Relaxed point defects in Ca2SiO4 (I4/mmm)

Each is one defect in a periodic cell, named by the atoms that it adds and removes. Nearby atoms may have rearranged, and its site needn't be the most stable one. Unless it was free, the lattice is the bulk crystal's, which may come from another functional.

One interstitial As atom (AsCa18O36Si9, charge -3), loosely relaxed in r2SCAN:
64
Lattice="-5.3498 -5.3498 -5.8191 -5.3498 5.3498 -5.8191 5.3498 -5.3498 -5.8191" pbc="T T T"
O -5.263 -5.224 -15.696
O -3.476 -7.139 -13.551
O -6.978 -3.54 -13.566
O -3.724 -3.54 -13.646
Ca -5.297 -5.296 -13.365
Ca -5.297 -1.783 -13.365
O -1.787 -3.54 -12.285
Si -3.498 -3.54 -11.923
Si -3.516 -7.124 -11.785
O -3.52 -5.377 -11.846
O -3.52 -1.704 -11.846
O -1.728 -7.178 -11.677
Si -7.077 -3.541 -11.662
O -5.258 -3.54 -11.651
Si -7.079 -0.051 -11.675
O -6.987 -1.785 -11.647
O -8.893 -0.106 -11.647
O -0.153 -5.184 -11.403
O -0.152 -1.896 -11.403
Si -0.624 -3.54 -11.017
Ca -1.751 -8.891 -10.048
O 0.087 -7.206 -9.877
Ca -5.224 -5.314 -9.935
Ca -5.223 -1.768 -9.935
O -7.081 0.013 -9.922
O -3.544 0.082 -9.938
As -2.7 -3.539 -9.786
Ca -1.741 -5.881 -9.743
Ca -1.739 -1.199 -9.742
O 0.335 -3.541 -9.634
O -5.07 -3.54 -8.817
O -5.205 1.81 -8.058
O 1.875 -5.291 -7.732
Ca -6.934 -3.54 -7.682
Ca -7.034 0.015 -7.669
Ca -7.034 3.606 -7.668
O -1.724 -5.455 -7.586
O -1.721 -1.626 -7.586
Ca -0.025 -3.54 -7.523
O -5.311 -1.403 -7.529
Ca -3.681 0.228 -7.525
Ca -3.678 3.39 -7.525
Ca -3.54 -3.545 -7.396
Si 1.835 -5.306 -5.965
O -3.403 1.809 -5.976
O 0.062 -5.299 -5.918
O 3.622 -5.252 -5.858
O -5.266 -3.54 -5.921
O -1.787 -3.54 -5.875
O 1.832 -3.54 -5.943
O 0.062 -1.782 -5.916
Si -1.73 -1.68 -5.856
Si -5.311 -1.692 -5.847
O -3.543 -1.626 -5.831
O -1.637 0.053 -5.827
Si -5.31 5.309 -5.846
Ca 0.05 -3.54 -4.313
Ca -3.523 -3.541 -4.222
Ca -3.5 0.133 -4.197
Ca -3.5 3.482 -4.196
O 1.805 -1.813 -4.119
O -1.734 -1.745 -4.102
O -1.915 1.809 -4.096
O 0.041 -0.327 -1.71

One interstitial As atom (AsCa18O36Si9, charge -1), loosely relaxed in r2SCAN:
64
Lattice="-5.3498 -5.3498 -5.8191 -5.3498 5.3498 -5.8191 5.3498 -5.3498 -5.8191" pbc="T T T"
O -5.313 -5.266 -15.682
O -3.541 -3.55 -13.569
O -7.125 -3.55 -13.508
Ca -5.349 -5.347 -13.374
Ca -1.733 -5.326 -13.372
Ca -8.889 -1.768 -13.378
Ca -5.343 -1.759 -13.372
Ca -1.737 -1.779 -13.374
Si -3.575 -3.554 -11.861
O -3.559 -5.376 -11.848
O -3.551 -1.728 -11.843
Si -3.518 -7.134 -11.72
O -1.744 -7.118 -11.667
Si -7.129 -3.551 -11.68
O -5.35 -3.552 -11.746
O -1.755 -3.559 -11.686
O -7.094 -1.773 -11.655
O -8.877 -0.004 -11.632
O 0.046 -5.309 -11.548
O 0.032 -1.796 -11.546
Ca -1.76 -8.9 -10
Ca -8.871 -1.8 -9.961
O 0.04 -7.19 -9.861
O -3.513 -7.123 -9.885
Ca -1.626 -5.509 -9.912
Ca -5.339 -1.648 -9.939
Ca -1.637 -1.595 -9.91
O -7.086 0.017 -9.857
O -3.513 0.022 -9.884
O 0.06 -3.553 -9.832
As -3.363 -3.559 -9.675
O -4.998 -3.553 -8.937
O 1.831 -5.261 -7.695
Ca -6.968 -3.551 -7.669
O 1.83 -1.843 -7.695
O -5.356 1.799 -7.654
O -1.695 -5.39 -7.6
Ca 0.039 -3.55 -7.567
O -1.697 -1.715 -7.601
O -5.342 -1.517 -7.579
Ca -3.539 0.017 -7.558
Ca -3.494 -3.554 -7.252
Si 1.833 -5.318 -5.9
O -5.327 -3.55 -5.916
O 1.836 -3.551 -5.851
Si -5.32 -1.724 -5.856
O -3.563 1.804 -5.947
Si -1.718 -5.358 -5.833
O 0.052 -5.305 -5.846
O 3.605 -5.33 -5.845
O -1.725 -3.554 -5.806
O -3.524 -1.756 -5.814
O 0.05 -1.799 -5.844
Si -1.72 -1.747 -5.833
O -1.749 0.02 -5.839
Si -5.327 1.797 -5.818
Ca -3.539 -3.554 -4.148
Ca 0.065 -3.551 -4.149
Ca 0.005 -0.108 -4.121
Ca -3.518 0.047 -4.143
O -1.955 1.798 -4.11
O -1.738 -1.774 -4.039
O 0.003 -0.237 -1.759
Si 0.027 -0.031 -0.037

One interstitial As atom (AsCa18O36Si9, charge +1), loosely relaxed in r2SCAN:
64
Lattice="-5.3498 -5.3498 -5.8191 -5.3498 5.3498 -5.8191 5.3498 -5.3498 -5.8191" pbc="T T T"
O -5.316 -5.27 -15.658
O -7.133 -3.514 -13.486
Ca -1.784 -8.914 -13.361
O -3.564 -7.093 -13.444
O -3.453 -3.566 -13.384
Ca -1.783 -5.371 -13.282
Ca -5.333 -5.318 -13.331
Ca -5.288 -1.8 -13.285
Ca -1.783 -1.746 -13.327
O -5.362 -3.568 -11.706
O -1.783 -7.245 -11.634
O -3.517 -5.353 -11.574
O -0.048 -5.353 -11.576
Si -3.633 -3.558 -11.641
Si -7.133 -3.55 -11.634
O -7.133 -1.793 -11.588
O -3.59 -1.753 -11.61
O 0.024 -1.754 -11.61
Si -7.133 0.001 -11.626
O -1.782 -3.427 -11.401
O -3.78 -3.537 -9.86
O 0.215 -3.537 -9.86
Ca -8.878 -1.741 -9.921
Ca -5.388 -1.742 -9.921
Ca -1.784 -1.331 -9.859
O 0.146 -7.267 -9.828
O -7.134 -3.54 -9.824
O -7.133 0.039 -9.822
O -3.602 0.079 -9.838
Ca -1.784 -6.3 -9.627
As -1.78 -3.865 -9.579
O -1.784 -5.472 -7.555
O -5.321 -5.364 -7.638
O 1.755 -5.364 -7.638
O -5.351 -1.744 -7.624
O -1.784 -1.566 -7.598
O -5.461 1.786 -7.565
Ca -3.584 -3.523 -7.495
Ca 0.02 -3.522 -7.493
Ca -3.583 0.031 -7.511
Ca -3.628 3.551 -7.466
Si -5.307 -5.324 -5.852
Si 1.741 -5.325 -5.851
O 3.567 -5.302 -5.868
O -5.308 -3.565 -5.882
O 1.742 -3.566 -5.881
O -1.783 -3.534 -5.894
O -3.556 -1.744 -5.854
O -0.01 -1.744 -5.855
O -3.554 1.782 -5.889
O -3.55 -5.336 -5.812
O -0.017 -5.335 -5.812
Si -5.309 -1.794 -5.842
Si 1.743 -1.794 -5.843
Si -1.783 -1.726 -5.839
O -1.783 0.053 -5.761
Si -5.283 1.792 -5.823
Ca 3.567 -3.685 -4.16
Ca -3.515 -3.56 -4.113
Ca -0.052 -3.559 -4.112
Ca -3.55 -0.015 -4.113
Ca -0.017 -0.014 -4.113
O 1.638 -1.916 -4.009
O -1.783 -1.783 -4.025

One interstitial As atom (AsCa18O36Si9, charge +3), loosely relaxed in r2SCAN:
64
Lattice="-5.3498 -5.3498 -5.8191 -5.3498 5.3498 -5.8191 5.3498 -5.3498 -5.8191" pbc="T T T"
O -3.651 -3.567 -13.558
O -3.467 -6.986 -13.451
Ca -1.753 -5.343 -13.4
O -7.023 -3.567 -13.406
Ca -5.372 -1.768 -13.368
Ca -1.755 -1.791 -13.4
Ca -1.707 -8.918 -13.305
Si -3.586 -3.567 -11.899
O -1.862 -3.567 -11.671
Si -3.564 -7.101 -11.635
O -1.809 -7.071 -11.618
Si -0.061 -7.07 -11.59
O -3.614 -5.276 -11.559
O -3.614 -1.859 -11.558
O -7.108 -1.781 -11.615
Si -7.158 -0.058 -11.64
O -1.809 -0.065 -11.617
Si -0.061 -0.064 -11.59
O -8.971 -0.019 -11.629
Si -3.564 -0.034 -11.636
O -0.139 -8.917 -11.51
O -5.282 -3.568 -11.458
Ca -1.783 -5.424 -10.043
Ca -8.906 -1.741 -10.008
Ca -1.784 -1.711 -10.043
O 0.101 -3.566 -9.935
Ca -5.39 -1.711 -9.946
O -3.631 -0.002 -9.863
O -7.118 0.121 -9.916
O -0.031 -7.057 -9.821
O -0.03 -0.079 -9.82
O -2.936 -3.568 -9.156
As -1.595 -3.568 -7.975
Ca 0.86 -3.567 -7.78
O -5.38 1.783 -7.665
O -1.916 -5.471 -7.635
O 1.882 -5.498 -7.632
O -5.432 -1.791 -7.62
O -1.915 -1.664 -7.636
Ca -3.616 0.022 -7.55
Ca -0.024 -0.018 -7.549
Ca -3.617 3.541 -7.55
Ca -4.088 -3.568 -7.321
O -1.972 -3.567 -6.127
O -0.015 -5.267 -5.955
O -0.015 -1.868 -5.955
O -5.371 0.024 -5.868
Si -5.335 1.782 -5.874
O -3.541 1.782 -5.91
O -5.37 3.541 -5.869
O 1.899 -3.568 -5.844
O -3.622 -1.766 -5.81
Si -1.809 -1.727 -5.822
O -1.758 -0.005 -5.795
Si -1.784 1.782 -5.806
Ca -3.633 -3.567 -4.152
Ca 0.027 -3.567 -4.186
Ca -3.556 -0.044 -4.188
Ca 3.537 -3.568 -4.082
O -1.768 -1.906 -4.097
Ca -0.041 -0.075 -4.127
O 1.72 -1.782 -4.043
O -1.846 1.782 -3.994
O -0.082 0.006 -1.802

One interstitial As atom (AsCa18O36Si9, charge +5), loosely relaxed in r2SCAN:
64
Lattice="-5.3498 -5.3498 -5.8191 -5.3498 5.3498 -5.8191 5.3498 -5.3498 -5.8191" pbc="T T T"
O -5.293 -5.279 -15.695
O -3.418 -3.568 -13.376
Ca -1.783 -5.417 -13.313
Ca -5.305 -5.334 -13.343
Ca -5.305 -1.801 -13.344
Ca -1.783 -1.719 -13.314
O -1.783 -7.285 -11.774
O -7.134 -1.716 -11.758
Si -3.614 -3.567 -11.682
O -3.541 -5.355 -11.599
O -0.024 -5.355 -11.599
O -5.32 -3.566 -11.615
O -3.539 -1.779 -11.602
O -0.026 -1.78 -11.602
Si -7.133 -0.001 -11.362
O -1.781 -3.57 -11.209
Ca -1.783 -5.964 -10.138
Ca -1.781 -1.176 -10.135
Ca -1.783 -8.915 -9.982
O 0.059 -7.207 -9.876
Ca -5.342 -5.356 -9.917
Ca -5.341 -1.778 -9.917
O -3.622 0.069 -9.877
O -3.55 -3.566 -9.73
O -0.014 -3.567 -9.727
O -7.133 -0.055 -9.71
As -1.781 -3.563 -9.326
O -1.782 -4.892 -8.22
O -1.783 -2.238 -8.218
O -5.278 -5.362 -7.633
O 1.712 -5.363 -7.634
Ca 3.565 -3.566 -7.599
O -5.277 -1.771 -7.632
O 1.71 -1.77 -7.632
O -5.498 1.781 -7.558
O -1.782 1.781 -7.627
Ca -3.609 0.014 -7.525
Ca -3.611 3.548 -7.525
Ca -3.674 -3.567 -7.378
Ca 0.11 -3.567 -7.376
O 3.567 -5.2 -5.954
O -3.473 -5.359 -5.874
O -0.093 -5.361 -5.874
Si -5.288 -5.309 -5.878
Si 1.722 -5.308 -5.879
Si -5.289 -1.826 -5.878
O -3.473 -1.776 -5.874
O -0.093 -1.775 -5.872
Si 1.723 -1.826 -5.878
O -1.783 -0.069 -5.935
Si -5.301 1.782 -5.865
Si -1.783 1.783 -5.851
O -5.276 -3.567 -5.836
O -1.783 -3.568 -5.752
O 1.71 -3.567 -5.834
O -3.596 1.783 -5.798
Si -1.783 -1.786 -5.543
O 1.725 -1.856 -4.057
Ca -3.575 -0.006 -4.098
O -1.784 1.783 -4.092
Ca -3.576 3.572 -4.098
Ca -3.594 -3.569 -4.041
Ca 0.029 -3.569 -4.041
O -1.783 -1.734 -3.89

One interstitial As atom (AsCa18O36Si9, charge -2, atomic moments summing to 0.7 μB), loosely relaxed in r2SCAN:
64
Lattice="-5.3498 -5.3498 -5.8191 -5.3498 5.3498 -5.8191 5.3498 -5.3498 -5.8191" pbc="T T T"
O -5.294 -5.261 -15.694
O -3.579 -3.539 -13.587
O -3.524 -7.159 -13.53
O -7.079 -3.539 -13.521
Ca -5.323 -5.313 -13.373
Ca -1.715 -5.317 -13.403
Ca -8.863 -1.76 -13.401
Ca -5.323 -1.766 -13.373
Ca -1.719 -1.759 -13.403
Si -3.523 -3.54 -11.855
O -1.709 -3.54 -11.88
O -3.527 -5.363 -11.842
O -3.527 -1.717 -11.842
Si -3.51 -7.12 -11.732
O -1.734 -7.109 -11.691
Si -7.12 -3.54 -11.677
O -5.337 -3.54 -11.721
O -7.083 -1.763 -11.66
O 0.047 -5.29 -11.555
O 0.048 -1.791 -11.553
Ca -1.74 -8.891 -10.021
Ca -8.869 -1.789 -9.981
O 0.058 -7.169 -9.876
O -3.489 -7.139 -9.904
Ca -1.631 -5.502 -9.919
Ca -5.298 -5.388 -9.926
O 0.11 -3.542 -9.869
Ca -5.3 -1.697 -9.927
Ca -1.631 -1.583 -9.918
O -7.078 0.041 -9.876
O -3.491 0.057 -9.904
As -3.25 -3.543 -9.661
O -5.187 -3.542 -8.858
O 1.825 -5.27 -7.71
Ca -7.005 -3.541 -7.674
O -5.281 1.812 -7.719
O -1.664 -5.407 -7.611
Ca 0.013 -3.541 -7.6
O -1.664 -1.674 -7.612
O -5.314 -1.458 -7.578
Ca -3.513 0.03 -7.584
Ca -3.575 -3.543 -7.269
O -3.549 1.809 -6.003
Si -5.313 -5.379 -5.871
Si 1.839 -5.31 -5.912
O 3.615 -5.322 -5.87
O -5.341 -3.541 -5.905
O -1.718 -3.54 -5.853
O 1.842 -3.54 -5.89
Si -5.312 -1.702 -5.873
Si -1.706 -1.733 -5.85
Si -5.308 1.81 -5.857
O -3.514 -5.349 -5.823
Si -1.706 -5.348 -5.85
O 0.065 -5.299 -5.848
O 0.066 -1.781 -5.849
O -3.513 -1.732 -5.826
O -1.732 0.033 -5.84
Ca -3.527 -3.54 -4.182
Ca 0.081 -3.54 -4.178
Ca -3.519 0.058 -4.163
O -1.728 -1.774 -4.057
O -2.027 1.81 -4.134
O 0.034 -0.274 -1.757

One interstitial As atom (AsCa18O36Si9, atomic moments summing to 0.7 μB), loosely relaxed in r2SCAN:
64
Lattice="-5.3498 -5.3498 -5.8191 -5.3498 5.3498 -5.8191 5.3498 -5.3498 -5.8191" pbc="T T T"
O -4.069 -5.335 -14.762
Ca -1.931 -5.335 -13.455
O -3.567 -3.336 -13.417
Ca -5.375 -1.765 -13.376
Ca -1.84 -1.763 -13.368
O -1.826 -7.114 -11.659
O -3.597 -5.336 -11.735
O -0.049 -5.335 -11.653
O -1.826 -3.557 -11.661
Si -3.603 -3.52 -11.687
O -7.17 -1.767 -11.666
O -5.395 -3.536 -11.636
O -3.619 -1.75 -11.573
Ca -1.818 -5.335 -9.992
Ca -5.403 -1.738 -9.96
O -3.618 -7.059 -9.863
O -0.052 -7.142 -9.876
O -3.616 -3.613 -9.863
O -0.053 -3.526 -9.877
Ca -1.992 -1.961 -9.92
O -7.028 0.014 -9.917
O -3.63 0.014 -9.84
As -0.271 0.014 -9.707
O -1.801 -5.335 -7.684
O 1.771 -5.335 -7.654
O -5.397 -1.724 -7.674
O -5.397 1.751 -7.675
Ca -0.025 -3.556 -7.557
Ca -3.578 -3.539 -7.554
O 1.784 -1.986 -7.598
O -1.857 -1.804 -7.615
Ca -3.615 0.015 -7.558
O -1.855 1.832 -7.614
Ca -3.576 3.567 -7.554
Ca 3.511 -3.556 -7.548
Ca -0.105 0.016 -7.226
Si -5.34 -5.336 -6.088
O -5.37 -3.535 -5.963
O -5.371 3.564 -5.969
O -3.578 -5.336 -5.918
Si -1.794 -5.335 -5.866
O -0.018 -5.335 -5.921
O 3.53 -5.335 -5.874
Si -5.4 -1.758 -5.88
Si 1.746 -1.802 -5.868
Si -5.401 1.788 -5.881
Si 1.748 -5.335 -5.828
O -1.821 -3.554 -5.846
O 1.731 -3.572 -5.754
O -3.616 -1.755 -5.843
Si -1.844 -1.786 -5.837
O -0.045 -1.784 -5.819
O -1.861 0.015 -5.798
O -3.616 1.785 -5.845
Si -1.843 1.815 -5.837
Ca -0.031 0.014 -4.16
Ca -0.053 -3.582 -4.14
Ca -3.508 -3.425 -4.137
Ca 3.357 -3.362 -4.1
Ca -3.629 0.017 -4.144
Ca -3.508 3.455 -4.137
O -1.824 -1.771 -4.038
O -1.825 1.8 -4.038
O -0.03 0.017 -1.951

One interstitial As atom (AsCa18O36Si9, charge +2, atomic moments summing to 0.8 μB), loosely relaxed in r2SCAN:
64
Lattice="-5.3498 -5.3498 -5.8191 -5.3498 5.3498 -5.8191 5.3498 -5.3498 -5.8191" pbc="T T T"
O -5.318 -5.261 -15.662
O -7.132 -3.542 -13.466
Ca -1.783 -8.916 -13.375
O -3.573 -7.084 -13.441
O -3.444 -3.58 -13.371
Ca -1.783 -5.383 -13.315
Ca -5.331 -5.332 -13.324
Ca -5.315 -1.804 -13.302
Ca -1.783 -1.746 -13.34
O -1.783 -7.25 -11.656
O -5.348 -3.58 -11.684
Si -7.133 -3.565 -11.643
Si -3.632 -3.56 -11.646
O -7.132 -1.802 -11.597
O -3.563 -1.764 -11.606
O -0.003 -1.764 -11.605
Si -7.133 -0.011 -11.638
O -3.49 -5.352 -11.535
O -0.076 -5.351 -11.535
O -1.783 -3.474 -11.347
Ca -8.877 -1.742 -9.922
Ca -5.388 -1.742 -9.922
Ca -1.783 -1.23 -9.877
O 0.085 -7.265 -9.83
Ca -1.783 -6.128 -9.753
O -3.727 -3.523 -9.825
O 0.162 -3.523 -9.825
O -7.133 0.027 -9.834
O -3.599 0.089 -9.843
As -1.783 -3.679 -9.534
O -1.784 -5.474 -7.598
O -5.321 -5.37 -7.64
O 1.755 -5.369 -7.64
O -5.342 -1.733 -7.622
O -1.782 -1.653 -7.63
O -5.473 1.77 -7.552
Ca -3.626 -3.544 -7.457
Ca 0.06 -3.543 -7.457
Ca -3.585 0.018 -7.505
Ca -3.601 3.545 -7.483
Si -5.309 -5.328 -5.86
Si 1.742 -5.328 -5.86
O 3.566 -5.277 -5.873
O -5.304 -3.568 -5.883
O -1.783 -3.551 -5.895
O 1.739 -3.568 -5.884
O -3.568 1.77 -5.865
O -3.552 -5.351 -5.821
O -0.015 -5.35 -5.822
Si -5.316 -1.801 -5.845
O -3.56 -1.751 -5.84
Si -1.783 -1.754 -5.832
O -0.005 -1.751 -5.84
Si 1.751 -1.801 -5.844
O -1.783 0.023 -5.805
Si -5.283 1.79 -5.827
Ca -3.525 -3.567 -4.101
Ca -0.042 -3.567 -4.101
Ca 3.567 -3.624 -4.145
Ca -3.535 -0.024 -4.109
Ca -0.031 -0.024 -4.109
O 1.698 -1.916 -4.011
O -1.783 -1.79 -4.027
O -1.784 1.777 -4.021

One interstitial As atom (AsCa18O36Si9, charge +4, atomic moments summing to 0.8 μB), loosely relaxed in r2SCAN:
64
Lattice="-5.3498 -5.3498 -5.8191 -5.3498 5.3498 -5.8191 5.3498 -5.3498 -5.8191" pbc="T T T"
O -5.315 -5.303 -15.688
O -3.515 -3.566 -13.427
Ca -1.783 -5.372 -13.314
Ca -5.314 -5.337 -13.346
Ca -5.313 -1.8 -13.347
Ca -1.783 -1.764 -13.313
O -1.783 -7.246 -11.753
O -7.133 -1.703 -11.759
Si -3.574 -3.568 -11.696
O -3.566 -5.363 -11.623
O 0 -5.363 -11.624
O -5.327 -3.567 -11.631
O -3.56 -1.774 -11.618
O -0.005 -1.774 -11.618
O -1.783 -3.576 -11.514
Si -7.133 0.013 -11.381
Ca -1.783 -5.837 -10.151
Ca -1.782 -1.278 -10.139
Ca -1.783 -8.914 -9.969
O 0.029 -7.18 -9.869
Ca -5.346 -1.787 -9.927
O -3.601 0.046 -9.868
O -3.625 -3.573 -9.754
O 0.059 -3.574 -9.754
O -7.132 -0.054 -9.719
As -1.782 -3.553 -9.177
O -1.783 -4.919 -8.076
O -1.782 -2.193 -8.054
O -5.294 -5.358 -7.629
O 1.728 -5.357 -7.629
Ca 3.567 -3.567 -7.582
O -5.294 -1.781 -7.631
O 1.727 -1.781 -7.63
O -5.4 1.785 -7.608
O -1.783 1.781 -7.631
Ca -3.601 0.012 -7.527
Ca -3.602 3.55 -7.528
Ca -3.739 -3.569 -7.373
Ca 0.173 -3.569 -7.372
Si -5.305 -5.325 -5.865
O -3.49 -5.346 -5.856
O -0.076 -5.346 -5.856
Si 1.74 -5.325 -5.865
O 3.567 -5.236 -5.933
Si -5.305 -1.811 -5.866
O -3.491 -1.793 -5.854
O -0.075 -1.793 -5.854
Si 1.739 -1.811 -5.866
O -1.783 -0.082 -5.936
Si -5.341 1.781 -5.877
Si -1.783 1.782 -5.857
O -5.313 -3.568 -5.817
O 1.747 -3.568 -5.817
O -3.589 1.782 -5.812
O -1.783 -3.571 -5.732
Si -1.783 -1.802 -5.567
Ca -3.613 -3.567 -4.053
Ca 0.047 -3.567 -4.053
O 1.754 -1.83 -4.05
Ca -3.568 -0.002 -4.109
Ca 0.002 -0.002 -4.108
O -1.783 1.782 -4.09
Ca -3.569 3.562 -4.108
O -1.783 -1.737 -3.902
